Relaxed structures: I4122 CdAs2(100) on P63/mmc WS2(0001)

2 cells of CdAs2(100) on 9 of WS2(0001), with [01-1] along [11-20]; the film is strained by +2.9% and +1.1% in the plane and −2.7% along its normal. The learned potential PET-MAD placed the film on the substrate, for up to three pairs of terminations. DFT then relaxed up to 6 Å on each side of the interface, with the rest of the substrate held and the rest of the film rigid, and the same atoms of each slab alone.

The interface (48 As, 24 Cd, 72 S and 36 W atoms), relaxed in r2SCAN+rVV10:
180
Lattice="9.5022 0 0 -4.7511 8.2292 0 0 0 60.48" pbc="T T F"
S 1.585 0.913 6.604
S 4.752 0.913 6.604
S 7.92 0.913 6.604
S 0.001 3.656 6.604
S 3.169 3.656 6.604
S 6.336 3.656 6.604
S -1.583 6.399 6.604
S 1.585 6.399 6.604
S 4.752 6.399 6.604
W -0.001 1.827 8.166
W 3.167 1.827 8.166
W 6.334 1.827 8.166
W -1.584 4.57 8.166
W 1.583 4.57 8.166
W 4.751 4.57 8.166
W -3.168 7.314 8.166
W 0 7.314 8.166
W 3.167 7.314 8.166
S 1.584 0.914 9.728
S 4.751 0.914 9.728
S 7.919 0.914 9.728
S 0 3.657 9.728
S 3.168 3.657 9.728
S 6.335 3.657 9.728
S -1.584 6.4 9.728
S 1.584 6.4 9.728
S 4.751 6.4 9.728
S 0 1.829 12.781
S 3.167 1.829 12.781
S 6.335 1.829 12.781
S -1.584 4.572 12.781
S 1.584 4.572 12.781
S 4.751 4.572 12.781
S -3.167 7.315 12.781
S 0 7.315 12.781
S 3.167 7.315 12.781
W 1.584 0.914 14.342
W 4.751 0.914 14.342
W 7.918 0.914 14.342
W 0 3.657 14.342
W 3.167 3.657 14.342
W 6.335 3.657 14.342
W -1.584 6.401 14.342
W 1.584 6.401 14.342
W 4.751 6.401 14.342
S 0 1.829 15.904
S 3.167 1.829 15.904
S 6.335 1.829 15.904
S -1.584 4.572 15.904
S 1.584 4.572 15.904
S 4.751 4.572 15.904
S -3.167 7.315 15.904
S 0 7.315 15.904
S 3.167 7.315 15.904
S 1.584 0.914 18.99
S 4.751 0.914 18.99
S 7.918 0.914 18.99
S 0 3.657 18.99
S 3.167 3.657 18.99
S 6.335 3.657 18.99
S -1.584 6.401 18.99
S 1.584 6.401 18.99
S 4.751 6.401 18.99
W 0 1.829 20.552
W 3.167 1.829 20.552
W 6.335 1.829 20.552
W -1.584 4.572 20.552
W 1.584 4.572 20.552
W 4.751 4.572 20.552
W -3.167 7.315 20.552
W 0 7.315 20.552
W 3.167 7.315 20.552
S 1.584 0.914 22.114
S 4.751 0.914 22.114
S 7.918 0.914 22.114
S 0 3.657 22.114
S 3.167 3.657 22.114
S 6.335 3.657 22.114
S -1.584 6.401 22.114
S 1.584 6.401 22.114
S 4.751 6.401 22.114
S 3.176 1.849 25.186
S 0.001 1.852 25.185
S 6.336 1.851 25.19
S -1.579 4.594 25.194
S 1.586 4.596 25.196
S 4.758 4.586 25.174
S -3.15 7.337 25.179
S 0.008 7.339 25.198
S 3.166 7.337 25.175
W 1.586 0.934 26.744
W 7.923 0.933 26.746
W 3.181 3.678 26.747
W 4.761 6.423 26.725
W 4.757 0.94 26.759
W -0.004 3.673 26.755
W 6.337 3.68 26.754
W -1.578 6.423 26.758
W 1.596 6.43 26.758
S 0.002 1.842 28.318
S 3.16 1.846 28.311
S 6.345 1.851 28.325
S -1.584 4.592 28.325
S 1.59 4.588 28.303
S 4.757 4.612 28.3
S -3.169 7.336 28.313
S 0.003 7.342 28.333
S 3.196 7.334 28.298
Cd 4.317 0.766 31.064
Cd 1.895 4.914 31.087
As 4.745 3.288 31.353
As 2.227 7.442 31.373
As 4.191 6.893 32.725
As 6.618 2.737 32.792
As 2.775 3.229 32.837
As 0.322 7.347 32.929
As 3.419 5.14 34.289
As 5.777 1.013 34.362
Cd 8.483 0.421 34.674
Cd 6.103 4.546 34.681
Cd 3.195 1.435 34.927
Cd 0.842 5.527 34.943
As -0.177 2.988 35.17
As -2.553 7.11 35.17
As 1.684 2.717 36.719
As 7.46 3.267 36.717
As -0.691 6.832 36.719
As 5.085 7.382 36.717
As 1.005 0.935 38.245
As -1.371 5.049 38.245
Cd 3.657 0.429 38.686
Cd 7.851 1.437 38.682
Cd 1.281 4.543 38.686
Cd 5.476 5.552 38.682
As 4.571 2.989 39.063
As 2.195 7.104 39.063
As 6.435 2.717 40.609
As 2.709 3.267 40.607
As 4.06 6.832 40.609
As 0.334 7.382 40.607
As 5.756 0.935 42.135
As 3.38 5.049 42.135
Cd 8.408 0.429 42.576
Cd 3.1 1.437 42.572
Cd 6.032 4.543 42.576
Cd 0.725 5.552 42.572
As -0.181 2.989 42.953
As -2.556 7.104 42.953
As 1.684 2.717 44.499
As 7.46 3.267 44.497
As -0.691 6.832 44.499
As 5.085 7.382 44.497
As 1.005 0.935 46.025
As -1.371 5.049 46.025
Cd 3.657 0.429 46.466
Cd 7.851 1.437 46.462
Cd 1.281 4.543 46.466
Cd 5.476 5.552 46.462
As 4.571 2.989 46.843
As 2.195 7.104 46.843
As 6.435 2.717 48.389
As 2.709 3.267 48.387
As 4.06 6.832 48.389
As 0.334 7.382 48.387
As 5.755 0.938 49.901
As 3.38 5.052 49.901
Cd 8.439 0.553 50.208
Cd 6.063 4.668 50.208
Cd 3.118 1.48 50.442
Cd 0.742 5.595 50.442
As -0.067 2.98 50.815
As -2.442 7.094 50.815
As 7.449 3.365 52.224
As 5.074 7.48 52.224
As 1.805 2.736 52.392
As -0.57 6.85 52.392
As 1.286 0.842 53.841
As -1.09 4.957 53.841
Cd 8.353 1.633 53.901
Cd 5.977 5.748 53.901

The strained slab of I4122 CdAs2(100) alone (48 As and 24 Cd atoms), relaxed in r2SCAN+rVV10:
72
Lattice="9.5022 0 0 -4.7511 8.2292 0 0 0 35.84" pbc="T T F"
Cd 4.212 0.879 6.607
As 4.65 3.386 6.645
Cd 1.837 4.994 6.608
As 2.275 7.501 6.647
As 6.567 2.817 8.075
As 4.193 6.932 8.075
As 2.776 3.276 8.259
As 0.399 7.391 8.259
As 5.813 1.087 9.686
As 3.437 5.202 9.686
Cd 8.507 0.479 10.012
Cd 6.132 4.594 10.012
Cd 3.246 1.471 10.333
Cd 0.87 5.586 10.333
As -0.166 3.044 10.53
As -2.542 7.158 10.53
As 1.695 2.77 12.077
As 7.472 3.32 12.076
As -0.68 6.884 12.077
As 5.096 7.434 12.076
As 1.016 0.987 13.603
As -1.359 5.102 13.603
Cd 3.668 0.481 14.045
Cd 7.862 1.49 14.04
Cd 1.292 4.596 14.045
Cd 5.487 5.604 14.04
As 4.582 3.042 14.422
As 2.206 7.156 14.422
As 6.447 2.77 15.967
As 2.721 3.32 15.966
As 4.071 6.884 15.967
As 0.345 7.434 15.966
As 5.767 0.987 17.493
As 3.392 5.102 17.493
Cd 8.419 0.481 17.935
Cd 3.111 1.49 17.93
Cd 6.043 4.596 17.935
Cd 0.736 5.604 17.93
As -0.169 3.042 18.312
As -2.545 7.156 18.312
As 1.695 2.77 19.857
As 7.472 3.32 19.856
As -0.68 6.884 19.857
As 5.096 7.434 19.856
As 1.016 0.987 21.383
As -1.359 5.102 21.383
Cd 3.668 0.481 21.825
Cd 7.862 1.49 21.82
Cd 1.292 4.596 21.825
Cd 5.487 5.604 21.82
As 4.582 3.042 22.202
As 2.206 7.156 22.202
As 6.447 2.77 23.747
As 2.72 3.32 23.746
As 4.071 6.884 23.747
As 0.345 7.434 23.746
As 5.766 0.99 25.259
As 3.391 5.105 25.259
Cd 8.45 0.606 25.567
Cd 6.074 4.72 25.567
Cd 3.129 1.533 25.801
Cd 0.753 5.648 25.801
As -0.056 3.032 26.174
As -2.431 7.147 26.174
As 7.461 3.418 27.582
As 5.085 7.532 27.582
As 1.816 2.788 27.751
As -0.559 6.903 27.751
As 1.297 0.895 29.2
As -1.078 5.01 29.2
Cd 8.364 1.686 29.259
Cd 5.988 5.8 29.259
